Relaxed point defects in Li3TaO4 (C2/c)

Each is one defect in a periodic cell, named by the atoms that it adds and removes. Nearby atoms may have rearranged, and its site needn't be the most stable one. Unless it was free, the lattice is the bulk crystal's, which may come from another functional.

One interstitial Cu atom (CuLi24O32Ta8, net moment 1 μB), relaxed in r2SCAN with the lattice free:
65
Lattice="0 -8.5054 0 -0.0524 12.7581 -8.3399 8.689 -12.7581 8.3592" pbc="T T T"
Li 0.403 4.88 -7.69
O -0.008 3.093 -7.404
O 0.028 7.624 -7.445
Ta 0.096 9.719 -7.285
Li 2.365 0.942 -5.198
Ta 2.178 5.534 -5.225
O 2.168 3.361 -5.106
O 0.225 5.436 -5.103
O 2.201 7.421 -5.113
Li 0.185 7.599 -5.076
O 2.219 -3.29 -3.209
Li 0.035 1.073 -3.179
O 2.16 1.229 -3.197
Li 0.017 -3.149 -3.117
Li 2.05 -0.807 -3.121
Ta 2.3 3.127 -3.142
Li 4.281 -3.194 -3.043
O 4.438 -0.996 -2.993
Li 4.308 1.111 -2.989
O 4.185 3.209 -3.022
O 0.15 3.26 -3.027
O 2.012 -5.248 -1.167
Li 2.142 -3.141 -1.171
O 6.617 -5.253 -1.083
Li 0.224 -1.058 -1.143
O 2.264 -1.044 -1.138
O 6.3 -0.993 -1.133
Li 2.169 1.058 -1.117
O 0.02 1.23 -1.063
Li 4.4 -5.06 -1.039
Li 6.415 -3.18 -0.981
O 4.29 -3.023 -0.964
Ta 4.15 -1.126 -1.018
O 4.231 0.963 -0.951
Li 6.432 1.104 -1.043
O 0.005 -3.254 -0.937
O 4.282 -9.397 0.946
Li 6.56 -9.376 0.915
O 6.225 -7.323 0.942
Li 6.264 -5.159 0.916
Li 2.187 -5.149 0.899
O 4.249 -5.337 0.953
Li 4.085 -3.311 1.038
O 2.212 -7.496 1.083
Ta 4.272 -7.224 1.064
O 2.037 -3.143 1.139
Li 2.217 -9.62 1.198
O 6.649 -3.174 1.162
Cu 7.569 -6.99 2.099
O 8.49 -11.68 3.037
O 4.466 -11.649 3.041
Li 4.285 -9.62 2.982
Ta 6.353 -11.545 3.125
O 4.291 -7.496 3.097
O 6.458 -9.665 3.244
Li 8.578 -9.376 3.284
Li 4.315 -5.149 3.281
O 6.422 -5.134 3.285
Li 6.047 -7.878 3.53
O 6.497 -11.759 5.117
O 6.482 -15.781 5.243
Ta 6.633 -13.901 5.25
O 8.522 -13.759 5.282
Li 6.279 -9.563 5.322
Ta 8.559 -18.153 7.288

One O vacancy (Li48O63Ta16), relaxed in r2SCAN:
127
Lattice="-4.2641 0 -8.2599 8.4783 -8.4937 -0.0086 -8.4783 -8.4937 0.0086" pbc="T T T"
O -4.166 -5.189 -7.363
O -4.253 -13.674 -7.326
Li -2.091 -13.741 -7.32
O -4.241 -9.653 -7.276
Li -6.326 -9.497 -7.301
Li 2.158 -9.501 -7.33
O -8.492 -9.409 -7.32
O -0.002 -9.438 -7.328
O -8.485 -5.399 -7.282
O -0.032 -5.41 -7.303
Ta -4.103 -3.039 -7.25
O -4.239 -1.159 -7.291
Li -4.44 -16.106 -7.229
Li -8.69 -11.852 -7.225
Li -0.208 -11.877 -7.231
O -2.241 -11.683 -7.166
Ta -4.125 -11.536 -7.218
Li -4.424 -7.617 -7.229
O -6.474 -7.414 -7.176
O 2.001 -7.428 -7.181
Ta -8.355 -7.28 -7.22
Ta 0.12 -7.296 -7.236
Li -6.371 -5.294 -7.168
Li -2.084 -5.235 -7.178
O -2.223 -3.177 -7.175
Li -6.386 -13.773 -7.141
O -6.25 -11.673 -7.131
Li -2.13 -9.564 -7.128
Li -10.61 -9.528 -7.129
O -2.009 -7.454 -7.129
O -10.496 -7.425 -7.116
O -6.229 -3.212 -7.137
Li -4.286 -13.788 -5.269
O -4.395 -11.699 -5.254
Li -0.018 -9.554 -5.257
O -0.142 -7.455 -5.269
O -8.633 -7.425 -5.254
Li -4.25 -5.297 -5.25
O -4.373 -3.201 -5.275
Ta -2.293 -15.775 -5.156
Li -1.964 -11.871 -5.16
O 0.088 -11.683 -5.227
Ta 1.97 -11.547 -5.177
Li -8.5 -9.532 -5.248
Li -6.191 -7.623 -5.164
Li 2.275 -7.64 -5.177
O -4.157 -7.433 -5.216
O 4.303 -7.416 -5.218
Ta -2.277 -7.305 -5.156
Li -1.964 -3.356 -5.16
O 0.058 -3.157 -5.223
O -2.169 -13.892 -5.091
Li -0.072 -13.744 -5.073
Ta -6.539 -11.54 -5.147
O 2.098 -9.662 -5.12
O -6.393 -9.648 -5.116
Li -4.32 -9.503 -5.067
Li 4.172 -9.5 -5.079
O -2.148 -9.436 -5.062
O -2.147 -5.416 -5.118
O -6.378 -5.183 -5.068
Li -0.076 -5.241 -5.077
O 2.025 -5.149 -5.095
O -2.158 -0.919 -5.064
O -2.127 -16.046 -3.191
O -6.363 -11.784 -3.191
O 2.13 -11.808 -3.21
Li -4.229 -11.743 -3.163
O -2.113 -7.569 -3.196
Li -8.435 -7.479 -3.182
Li 0.036 -7.501 -3.183
O -6.353 -7.33 -3.151
Li -4.185 -3.248 -3.192
O -2.115 -3.077 -3.162
Li -2.324 -13.609 -3.082
O -2.123 -11.585 -3.144
Ta -1.987 -9.705 -3.095
Li -6.548 -9.363 -3.102
Li 1.935 -9.4 -3.095
O 2.118 -7.348 -3.101
Ta 2.208 -5.48 -3.118
Ta -6.218 -5.449 -3.099
Li -2.276 -5.112 -3.101
Ta -1.984 -1.196 -3.1
O 0.123 -13.788 -3.002
Li 0.002 -11.695 -3.013
O -0.105 -9.568 -3.044
O 4.358 -9.55 -3.001
O -8.584 -9.542 -3.037
O -4.118 -9.541 -2.994
Li -4.241 -7.441 -3.007
Li 4.224 -7.433 -2.978
O -4.34 -5.312 -3.05
O 0.082 -5.33 -3.046
Li -0.004 -3.204 -3.009
O -4.402 -13.8 -2.939
Li 2.088 -3.157 -1.19
O -2.026 -13.796 -1.082
O 1.986 -13.791 -1.138
Li 2.108 -11.698 -1.12
O 2.214 -9.587 -1.086
O -6.268 -9.537 -1.084
O -2.251 -9.539 -1.128
O 6.228 -9.55 -1.138
Li -2.139 -7.421 -1.127
Li 6.35 -7.443 -1.128
Ta -0.106 -5.466 -1.057
O -2.011 -5.286 -1.131
O -0.019 -15.819 -0.98
Ta -0.145 -13.936 -1.033
O -4.258 -11.563 -0.965
O 4.228 -11.594 -0.983
Ta -4.389 -9.681 -1.026
Ta 4.099 -9.715 -1.032
Li 0.165 -9.392 -1.032
O 0.022 -7.337 -0.975
Li -4.045 -5.119 -1.044
Li 4.472 -5.077 -1.019
Li -2.163 -3.263 -0.96
Li 0.18 -0.854 -1.041
O -0.015 -11.804 -0.931
Li -2.169 -11.716 -0.932
Li 2.053 -7.601 -0.929
O 4.216 -7.582 -0.933
Li -6.416 -7.477 -0.939
O -4.254 -7.548 -0.929
O 0.007 -3.312 -0.949

One O vacancy (Li48O63Ta16, charge -2, atomic moments summing to 1.4 μB), loosely relaxed in r2SCAN:
127
Lattice="-4.2641 0 -8.2599 8.4783 -8.4937 -0.0086 -8.4783 -8.4937 0.0086" pbc="T T T"
O -4.254 -13.683 -7.337
Li -2.096 -13.743 -7.326
O -4.234 -9.666 -7.285
Li -6.327 -9.517 -7.268
O -0.003 -9.45 -7.334
Li 2.161 -9.511 -7.321
O -8.491 -9.399 -7.316
Li -4.433 -7.607 -7.265
O -8.49 -5.393 -7.281
O -0.031 -5.42 -7.299
Li -6.286 -5.292 -7.304
O -4.184 -5.136 -7.3
O -4.251 -1.153 -7.26
Li -4.461 -16.114 -7.219
Li -8.702 -11.865 -7.229
Li -0.188 -11.881 -7.236
O -6.235 -11.673 -7.155
O -2.241 -11.693 -7.178
Ta -4.131 -11.551 -7.219
O -6.469 -7.422 -7.155
O 1.994 -7.436 -7.183
Ta -8.34 -7.267 -7.219
Ta 0.114 -7.303 -7.245
Li -2.099 -5.24 -7.23
Ta -4.105 -3.061 -7.239
O -2.218 -3.147 -7.155
Li -6.381 -13.781 -7.131
Li -2.137 -9.569 -7.143
Li -10.625 -9.532 -7.119
O -2.008 -7.482 -7.128
O -10.493 -7.418 -7.115
O -6.248 -3.187 -7.121
O -4.377 -11.691 -5.258
Li -8.465 -9.551 -5.258
Li -0.018 -9.552 -5.252
O -0.153 -7.469 -5.276
O -8.63 -7.421 -5.255
Li -4.254 -5.294 -5.263
Ta -2.296 -15.763 -5.158
Li -1.979 -11.87 -5.159
O 0.082 -11.685 -5.215
Ta 1.969 -11.548 -5.169
Li -6.18 -7.657 -5.163
O -4.16 -7.444 -5.221
O 4.305 -7.414 -5.223
Ta -2.282 -7.306 -5.164
Li -1.948 -3.382 -5.159
O -4.39 -3.186 -5.244
O 0.051 -3.157 -5.244
O -2.156 -13.885 -5.09
Li -4.366 -13.791 -5.118
Li -0.063 -13.741 -5.071
Ta -6.541 -11.609 -5.142
O -6.386 -9.674 -5.141
O 2.082 -9.663 -5.109
Li -4.339 -9.525 -5.07
Li 4.153 -9.49 -5.09
O -2.153 -9.449 -5.061
Li 2.258 -7.548 -5.118
O -2.15 -5.424 -5.136
Li -0.04 -5.261 -5.08
O -6.383 -5.181 -5.054
O 2.052 -5.132 -5.14
O -2.155 -0.906 -5.067
O -2.122 -16.038 -3.195
Li -4.253 -11.776 -3.15
O 2.124 -11.823 -3.195
O -6.378 -11.709 -3.189
O -2.117 -7.577 -3.206
Li -8.425 -7.49 -3.186
Li 0.058 -7.487 -3.16
O -6.352 -7.342 -3.153
Li -4.156 -3.276 -3.195
O -2.107 -3.067 -3.172
Li -2.404 -13.607 -3.077
O -2.131 -11.583 -3.14
Ta -1.992 -9.7 -3.091
Li -6.539 -9.425 -3.123
Li 1.926 -9.338 -3.106
O 2.097 -7.374 -3.141
Ta -6.21 -5.457 -3.096
O 0.005 -5.281 -3.117
Ta -1.986 -1.185 -3.105
O -4.401 -13.772 -2.974
O 0.125 -13.801 -3.005
Li -0.004 -11.7 -3.013
O -0.112 -9.583 -3.044
O 4.365 -9.556 -3.008
O -8.586 -9.535 -3.041
O -4.124 -9.531 -2.988
Li -4.224 -7.436 -2.998
Li 4.141 -7.357 -2.994
Ta 2.108 -5.433 -2.957
O -4.337 -5.324 -3.049
Li -2.101 -5.147 -3.044
Li -0.017 -3.203 -3.003
Li 2.068 -3.143 -1.182
O -2.038 -13.804 -1.087
O 1.972 -13.806 -1.138
Li 2.108 -11.708 -1.121
O 2.22 -9.604 -1.092
O -6.267 -9.524 -1.073
O -2.257 -9.548 -1.127
O 6.232 -9.537 -1.146
Li 6.335 -7.445 -1.137
Li -2.039 -7.31 -1.127
Ta 0.084 -5.45 -1.075
O -1.987 -5.295 -1.097
Li -3.938 -5.135 -1.064
Li 4.39 -5.098 -1.051
O -0.028 -15.83 -0.979
Ta -0.157 -13.943 -1.041
O -4.257 -11.551 -0.954
O 4.239 -11.598 -0.992
Ta -4.386 -9.669 -1.019
Ta 4.102 -9.719 -1.044
Li 0.158 -9.353 -1.029
Li 2.022 -7.565 -1.007
O -0.007 -7.376 -0.975
Li -2.118 -3.333 -0.97
Li 0.168 -0.891 -1.024
O -0.018 -11.819 -0.941
Li -2.187 -11.727 -0.93
O 4.231 -7.595 -0.937
Li -6.423 -7.484 -0.935
O -4.254 -7.542 -0.924
O -0.001 -3.247 -0.924

One O vacancy (Li48O63Ta16, charge -4), loosely relaxed in r2SCAN:
127
Lattice="-4.2641 0 -8.2599 8.4783 -8.4937 -0.0086 -8.4783 -8.4937 0.0086" pbc="T T T"
O -4.227 -13.71 -7.357
Li -6.254 -5.278 -7.351
Li -2.101 -13.736 -7.326
O -4.231 -9.672 -7.287
O -0.032 -9.466 -7.348
Li 2.158 -9.524 -7.321
O -8.462 -9.392 -7.292
Li -4.409 -7.57 -7.282
Ta 0.098 -7.314 -7.259
O -8.495 -5.391 -7.268
O -0.054 -5.439 -7.331
Li -2.124 -5.255 -7.288
Li -4.487 -16.132 -7.222
Li -6.402 -13.773 -7.197
Li -8.643 -11.883 -7.191
Li -0.216 -11.871 -7.235
O -6.21 -11.709 -7.17
O -2.266 -11.703 -7.181
Ta -4.19 -11.559 -7.215
Li -2.166 -9.579 -7.156
O 1.974 -7.477 -7.248
Ta -8.313 -7.264 -7.201
O -4.23 -5.111 -7.249
Ta -4.097 -3.096 -7.212
O -4.264 -1.163 -7.243
Li -6.335 -9.589 -7.138
Li -10.628 -9.54 -7.104
O -2.022 -7.501 -7.116
O -10.472 -7.42 -7.11
O -6.446 -7.412 -7.145
O -6.272 -3.171 -7.112
O -2.208 -3.13 -7.12
Li -0.021 -9.544 -5.251
O -0.161 -7.477 -5.292
Li -4.267 -5.305 -5.261
O 2.058 -5.326 -5.313
Ta -2.284 -15.766 -5.158
Li -2.024 -11.863 -5.161
O -4.36 -11.736 -5.239
O 0.063 -11.686 -5.206
Ta 1.955 -11.545 -5.167
Li -8.347 -9.636 -5.248
O -4.167 -7.455 -5.209
O -8.612 -7.42 -5.243
O 4.321 -7.413 -5.242
Ta -2.287 -7.311 -5.166
O -4.414 -3.184 -5.222
O 0.082 -3.215 -5.218
O -2.133 -13.89 -5.088
Li -4.377 -13.83 -5.103
Li -0.069 -13.736 -5.067
O -6.361 -9.713 -5.111
O 2.06 -9.666 -5.114
Li 4.115 -9.462 -5.108
Li -6.172 -7.752 -5.136
Li 2.229 -7.337 -5.104
O -2.167 -5.433 -5.146
Li -0.018 -5.288 -5.106
Li -1.885 -3.425 -5.149
O -2.157 -0.9 -5.07
Ta -6.497 -11.792 -5.011
Li -4.39 -9.555 -5.042
O -2.155 -9.457 -5.046
O -6.396 -5.18 -5.05
O -2.113 -16.041 -3.195
O 2.112 -11.834 -3.19
Li 1.931 -9.246 -3.151
O -2.115 -7.573 -3.2
Li -8.404 -7.521 -3.182
Li 0.12 -7.434 -3.177
O 2.096 -7.335 -3.177
O -0.045 -5.238 -3.172
Li -4.161 -3.281 -3.199
O -2.123 -3.062 -3.185
Li -2.437 -13.598 -3.073
Li -4.228 -11.766 -3.113
O -2.116 -11.574 -3.124
Ta -1.977 -9.688 -3.071
Li -6.532 -9.541 -3.14
O -6.347 -7.347 -3.141
Ta -6.214 -5.464 -3.102
O -4.339 -5.328 -3.055
Ta -1.999 -1.184 -3.116
O 0.128 -13.811 -3.01
O -4.377 -13.728 -3.025
Li 0 -11.697 -3.002
O -6.419 -11.548 -3.023
O -0.099 -9.568 -3.04
O 4.351 -9.561 -3.024
O -8.6 -9.535 -3.026
O -4.108 -9.526 -2.962
Li -4.218 -7.44 -2.988
Li 4.051 -7.267 -3.018
Ta 2.058 -5.257 -3.037
Li -2.062 -5.146 -3.019
Li -0.018 -3.163 -3.009
O 6.211 -9.542 -1.156
Li 2.087 -7.458 -1.198
O -2.033 -13.821 -1.093
O 1.978 -13.817 -1.14
Li 2.085 -11.711 -1.112
Ta 4.078 -9.719 -1.063
O 2.202 -9.603 -1.114
O -2.235 -9.532 -1.115
Li 6.311 -7.45 -1.144
Li -1.997 -7.25 -1.126
Ta 0.151 -5.407 -1.134
O -2.014 -5.271 -1.081
Li -3.929 -5.134 -1.062
Li 4.253 -5.101 -1.095
Li 2.086 -3.142 -1.126
O -0.019 -15.846 -0.986
Ta -0.153 -13.959 -1.042
O -0.013 -11.837 -0.95
O 4.22 -11.599 -0.999
Ta -4.369 -9.662 -0.992
O -6.247 -9.497 -1.01
Li 0.194 -9.305 -1.024
O 4.206 -7.602 -0.959
O 0.055 -7.321 -1.005
Li -2.113 -3.342 -0.96
Li 0.181 -0.924 -1.005
Li -2.189 -11.744 -0.915
O -4.229 -11.539 -0.924
Li -6.411 -7.489 -0.924
O -4.24 -7.535 -0.909
O -0.005 -3.232 -0.907

One O vacancy (Li48O63Ta16, charge -3, atomic moments summing to 0.7 μB), loosely relaxed in r2SCAN:
127
Lattice="-4.2641 0 -8.2599 8.4783 -8.4937 -0.0086 -8.4783 -8.4937 0.0086" pbc="T T T"
O -4.24 -13.711 -7.35
Li -2.101 -13.739 -7.331
O -4.231 -9.67 -7.283
O -0.032 -9.456 -7.349
Li 2.146 -9.514 -7.317
O -8.465 -9.397 -7.294
Li -4.414 -7.603 -7.262
Ta 0.094 -7.312 -7.262
O -8.486 -5.394 -7.276
O -0.063 -5.431 -7.338
Li -6.283 -5.281 -7.304
O -4.217 -5.131 -7.279
O -4.26 -1.157 -7.25
Li -4.487 -16.119 -7.224
Li -6.408 -13.772 -7.179
Li -8.637 -11.869 -7.191
Li -0.225 -11.876 -7.236
O -6.216 -11.707 -7.162
O -2.267 -11.705 -7.179
Ta -4.186 -11.557 -7.217
Li -2.164 -9.578 -7.155
O 1.97 -7.468 -7.244
Ta -8.318 -7.27 -7.2
Li -2.116 -5.242 -7.237
Ta -4.104 -3.069 -7.212
Li -6.337 -9.584 -7.145
Li -10.613 -9.533 -7.108
O -2.028 -7.485 -7.122
O -10.472 -7.419 -7.111
O -6.448 -7.412 -7.15
O -6.26 -3.183 -7.117
O -2.215 -3.146 -7.133
Li -0.019 -9.544 -5.256
O -0.163 -7.472 -5.293
Li -4.267 -5.306 -5.259
O 2.026 -5.338 -5.271
Ta -2.284 -15.772 -5.159
Li -4.358 -13.831 -5.174
Li -2.016 -11.865 -5.165
O -4.369 -11.743 -5.24
O 0.065 -11.688 -5.213
Ta 1.955 -11.548 -5.167
Li -8.356 -9.623 -5.242
O -4.167 -7.452 -5.208
O -8.615 -7.418 -5.242
O 4.317 -7.41 -5.241
Ta -2.289 -7.313 -5.165
O -4.404 -3.193 -5.232
O 0.083 -3.219 -5.206
O -2.149 -13.892 -5.084
Li -0.073 -13.74 -5.064
O -6.364 -9.71 -5.114
O 2.065 -9.668 -5.123
O -2.155 -9.45 -5.05
Li 4.114 -9.456 -5.096
Li -6.177 -7.742 -5.136
Li 2.225 -7.363 -5.116
O -2.16 -5.43 -5.135
Li -0.041 -5.287 -5.105
O -6.391 -5.183 -5.054
Li -1.898 -3.407 -5.15
O -2.157 -0.906 -5.07
Ta -6.5 -11.761 -5.028
Li -4.388 -9.551 -5.044
O -2.124 -16.042 -3.195
O 2.114 -11.832 -3.195
Li 1.937 -9.258 -3.155
O -2.11 -7.57 -3.2
Li -8.405 -7.518 -3.181
Li 0.126 -7.445 -3.196
O 2.104 -7.332 -3.181
Li -4.163 -3.279 -3.2
O -2.118 -3.066 -3.177
Li -2.412 -13.596 -3.082
Li -4.225 -11.734 -3.116
O -2.121 -11.574 -3.13
Ta -1.976 -9.689 -3.076
Li -6.528 -9.531 -3.139
O -6.346 -7.348 -3.14
Ta -6.214 -5.465 -3.1
Ta 2.112 -5.264 -3.08
O 0.002 -5.24 -3.134
Ta -2 -1.186 -3.113
O 0.125 -13.809 -3.009
O -4.413 -13.724 -2.995
Li -0.001 -11.697 -3.003
O -6.406 -11.558 -3.03
O -0.098 -9.566 -3.045
O 4.348 -9.561 -3.023
O -8.601 -9.536 -3.025
O -4.107 -9.53 -2.966
Li -4.224 -7.442 -2.992
Li 4.067 -7.315 -3.024
O -4.338 -5.327 -3.048
Li -2.085 -5.137 -3.046
Li -0.011 -3.158 -2.996
O 6.21 -9.544 -1.153
Li 2.089 -7.482 -1.202
O -2.041 -13.814 -1.1
O 1.973 -13.814 -1.14
Li 2.085 -11.71 -1.114
Ta 4.081 -9.72 -1.062
O 2.202 -9.599 -1.113
O -2.235 -9.531 -1.118
Li 6.315 -7.453 -1.143
Li -2.031 -7.299 -1.123
Ta 0.089 -5.43 -1.094
O -1.983 -5.274 -1.092
Li -3.938 -5.133 -1.061
Li 4.361 -5.083 -1.06
Li 2.079 -3.127 -1.133
O -0.025 -15.843 -0.986
Ta -0.157 -13.957 -1.042
O 4.223 -11.6 -0.996
Ta -4.369 -9.663 -0.996
O -6.247 -9.5 -1.012
Li 0.192 -9.327 -1.027
O 4.2 -7.595 -0.961
O 0.048 -7.326 -0.992
Li -2.12 -3.318 -0.958
Li 0.182 -0.901 -1.015
O -0.016 -11.832 -0.947
Li -2.176 -11.725 -0.915
O -4.232 -11.543 -0.929
Li -6.411 -7.486 -0.926
O -4.232 -7.538 -0.911
O -0.001 -3.248 -0.907

One O vacancy (Li48O63Ta16, charge -1, atomic moments summing to 0.7 μB), relaxed in r2SCAN:
127
Lattice="-4.2641 0 -8.2599 8.4783 -8.4937 -0.0086 -8.4783 -8.4937 0.0086" pbc="T T T"
O -4.259 -13.677 -7.33
Li -2.093 -13.744 -7.326
O -4.238 -9.663 -7.276
Li -6.328 -9.511 -7.275
Li 2.163 -9.505 -7.325
O -8.489 -9.404 -7.321
O 0 -9.441 -7.33
O -8.481 -5.396 -7.286
O -0.033 -5.411 -7.304
O -4.187 -5.162 -7.324
O -4.248 -1.161 -7.281
Li -4.451 -16.109 -7.228
Li -8.691 -11.853 -7.229
Li -0.197 -11.886 -7.234
O -2.241 -11.69 -7.171
Ta -4.13 -11.547 -7.213
Li -4.428 -7.619 -7.231
O -6.468 -7.42 -7.166
O 1.998 -7.428 -7.182
Ta -8.344 -7.274 -7.22
Ta 0.118 -7.293 -7.238
Li -6.319 -5.291 -7.246
Li -2.097 -5.22 -7.195
O -2.219 -3.161 -7.163
Ta -4.103 -3.056 -7.248
Li -6.388 -13.769 -7.134
O -6.245 -11.67 -7.137
Li -2.132 -9.573 -7.128
Li -10.62 -9.532 -7.127
O -2.009 -7.467 -7.129
O -10.492 -7.421 -7.12
O -6.241 -3.196 -7.132
O -4.387 -11.692 -5.252
Li -0.017 -9.556 -5.259
Li -8.481 -9.54 -5.254
O -0.144 -7.46 -5.27
O -8.631 -7.422 -5.256
Li -4.252 -5.293 -5.258
O -4.382 -3.193 -5.261
Ta -2.298 -15.767 -5.162
Li -4.34 -13.791 -5.172
Li -1.972 -11.878 -5.159
O 0.086 -11.684 -5.221
Ta 1.971 -11.548 -5.175
Li -6.185 -7.638 -5.159
Li 2.267 -7.602 -5.151
O -4.157 -7.441 -5.214
O 4.301 -7.419 -5.227
Ta -2.278 -7.303 -5.159
Li -1.956 -3.355 -5.16
O 0.052 -3.142 -5.24
O -2.159 -13.89 -5.098
Li -0.065 -13.743 -5.07
Ta -6.542 -11.576 -5.137
O -6.386 -9.66 -5.123
O 2.089 -9.661 -5.11
Li -4.332 -9.514 -5.067
Li 4.164 -9.498 -5.09
O -2.148 -9.441 -5.063
O -2.151 -5.419 -5.133
O -6.38 -5.18 -5.06
Li -0.062 -5.233 -5.077
O 2.027 -5.13 -5.105
O -2.159 -0.91 -5.067
O -2.127 -16.038 -3.196
O -6.386 -11.751 -3.181
Li -4.252 -11.784 -3.155
O 2.129 -11.811 -3.202
O -2.105 -7.571 -3.202
Li -8.429 -7.48 -3.185
Li 0.037 -7.515 -3.189
Li -4.167 -3.262 -3.197
O -2.115 -3.063 -3.168
Li -2.386 -13.616 -3.085
O -2.126 -11.587 -3.144
Ta -1.991 -9.708 -3.095
Li -6.545 -9.394 -3.11
Li 1.942 -9.391 -3.096
O 2.116 -7.359 -3.096
O -6.352 -7.331 -3.15
Ta -6.211 -5.449 -3.095
O -4.335 -5.317 -3.051
O 0.009 -5.259 -3.102
Li -2.161 -5.122 -3.077
Ta -1.988 -1.183 -3.105
O -4.403 -13.805 -2.993
O 0.126 -13.792 -3.003
Li 0 -11.699 -3.016
O -0.108 -9.573 -3.042
O 4.358 -9.55 -3.001
O -8.588 -9.532 -3.038
O -4.117 -9.532 -2.992
Li -4.23 -7.434 -3.004
Li 4.194 -7.378 -2.983
Ta 2.125 -5.473 -3.032
Li -0.023 -3.2 -3.007
Li 2.085 -3.151 -1.185
O -2.036 -13.8 -1.086
O 1.977 -13.795 -1.137
Li 2.109 -11.704 -1.116
O 2.22 -9.6 -1.085
O -6.264 -9.529 -1.079
O -2.248 -9.54 -1.13
O 6.228 -9.536 -1.142
Li -2.1 -7.364 -1.129
Li 6.341 -7.439 -1.132
Ta -0.01 -5.478 -1.075
O -1.99 -5.294 -1.124
Li -3.973 -5.13 -1.061
Li 4.415 -5.083 -1.061
O -0.025 -15.821 -0.981
Ta -0.156 -13.937 -1.038
O -4.252 -11.555 -0.965
O 4.239 -11.599 -0.987
Ta -4.383 -9.673 -1.023
Ta 4.107 -9.722 -1.035
Li 0.156 -9.395 -1.026
O 0.035 -7.359 -0.953
Li -2.13 -3.308 -0.972
Li 0.176 -0.872 -1.033
O -0.018 -11.809 -0.933
Li -2.178 -11.722 -0.927
Li 2.06 -7.626 -0.936
O 4.21 -7.584 -0.932
Li -6.419 -7.478 -0.939
O -4.249 -7.543 -0.928
O 0.018 -3.288 -0.941

One O vacancy (Li48O63Ta16, charge +1, atomic moments summing to 0.4 μB), loosely relaxed in r2SCAN:
127
Lattice="-4.2641 0 -8.2599 8.4783 -8.4937 -0.0086 -8.4783 -8.4937 0.0086" pbc="T T T"
O -4.182 -5.198 -7.369
O -4.245 -13.665 -7.331
Li -2.093 -13.748 -7.313
O -4.243 -9.648 -7.279
Li -6.313 -9.473 -7.329
Li 2.158 -9.495 -7.337
O -8.488 -9.42 -7.324
O -0.013 -9.425 -7.328
O -8.495 -5.407 -7.273
O -0.039 -5.403 -7.314
O -4.234 -1.168 -7.311
Li -4.429 -16.106 -7.235
Li -6.375 -13.781 -7.177
Li -8.682 -11.854 -7.235
Li -0.224 -11.879 -7.23
O -2.238 -11.677 -7.163
Ta -4.113 -11.53 -7.231
Li -4.397 -7.604 -7.232
O -6.477 -7.414 -7.182
O 1.995 -7.425 -7.196
Ta -8.362 -7.29 -7.219
Ta 0.114 -7.293 -7.242
O -2.221 -3.193 -7.182
Ta -4.099 -3.042 -7.235
O -6.255 -11.674 -7.129
Li -2.128 -9.555 -7.125
Li -10.607 -9.529 -7.135
O -10.498 -7.439 -7.118
O -2.02 -7.432 -7.126
Li -6.408 -5.302 -7.112
Li -2.091 -5.232 -7.115
O -6.222 -3.219 -7.148
Li -4.233 -13.788 -5.313
O -4.401 -11.694 -5.26
Li -0.018 -9.547 -5.262
O -8.633 -7.436 -5.253
O -0.14 -7.434 -5.269
O -4.368 -3.202 -5.278
Ta -2.291 -15.788 -5.156
Li -1.957 -11.876 -5.161
O 0.084 -11.679 -5.235
Ta -6.517 -11.5 -5.169
Ta 1.961 -11.545 -5.186
Li -8.517 -9.525 -5.246
Li 2.286 -7.674 -5.203
Li -6.187 -7.598 -5.173
O -4.153 -7.425 -5.21
O 4.306 -7.429 -5.224
Li -4.258 -5.302 -5.24
Li -1.965 -3.332 -5.155
O 0.083 -3.187 -5.22
O -2.17 -13.904 -5.097
Li -0.081 -13.747 -5.08
O 2.1 -9.662 -5.132
O -6.395 -9.632 -5.107
Li -4.301 -9.485 -5.073
Li 4.176 -9.504 -5.069
O -2.147 -9.424 -5.066
Ta -2.272 -7.303 -5.147
O -2.142 -5.408 -5.1
O -6.379 -5.184 -5.076
Li -0.106 -5.232 -5.12
O 2.087 -5.198 -5.118
O -2.154 -0.938 -5.06
O -2.123 -16.057 -3.19
O -6.359 -11.832 -3.205
O 2.128 -11.8 -3.221
Li -4.211 -11.742 -3.165
O -2.119 -11.585 -3.152
O -2.104 -7.563 -3.188
Li -8.441 -7.476 -3.185
Li 0.05 -7.518 -3.169
O -6.355 -7.324 -3.156
Ta 2.236 -5.47 -3.225
Li -4.206 -3.231 -3.187
Li -2.296 -13.613 -3.091
Ta -1.983 -9.706 -3.103
Li 1.938 -9.413 -3.101
Li -6.554 -9.316 -3.098
O 2.118 -7.337 -3.107
Ta -6.23 -5.444 -3.105
Li -2.374 -5.093 -3.121
O -2.109 -3.088 -3.144
Ta -1.983 -1.201 -3.093
O -4.39 -13.809 -2.955
O 0.121 -13.784 -3.005
Li 0.003 -11.69 -3.02
O -8.582 -9.554 -3.034
O -0.103 -9.566 -3.048
O 4.358 -9.558 -3
O -4.112 -9.541 -2.999
Li -4.25 -7.442 -3.012
Li 4.235 -7.44 -2.97
O -4.35 -5.304 -3.05
O 0.165 -5.305 -2.985
Li 0.005 -3.192 -3.026
Li 2.081 -3.062 -1.201
O -2.017 -13.792 -1.082
O 1.995 -13.783 -1.141
Li 2.106 -11.689 -1.13
O 2.207 -9.589 -1.089
O 6.223 -9.556 -1.133
O -6.266 -9.543 -1.097
O -2.248 -9.544 -1.131
Li -2.167 -7.47 -1.126
Li 6.357 -7.444 -1.124
O -2.064 -5.32 -1.105
O -0.014 -15.815 -0.984
Ta -0.136 -13.934 -1.035
O -4.274 -11.569 -0.983
O 4.219 -11.591 -0.977
Ta -4.382 -9.682 -1.03
Ta 4.091 -9.71 -1.031
Li 0.163 -9.407 -1.039
O 0.033 -7.31 -0.989
Ta -0.219 -5.442 -1.045
Li -4.136 -5.125 -1.026
Li 4.51 -5.077 -1.036
O 0.043 -3.361 -0.96
Li 0.184 -0.828 -1.044
O -0.013 -11.795 -0.934
Li -2.16 -11.712 -0.945
O -4.259 -7.554 -0.931
Li 2.041 -7.632 -0.944
O 4.198 -7.574 -0.94
Li -6.409 -7.476 -0.941
Li -2.214 -3.228 -0.942
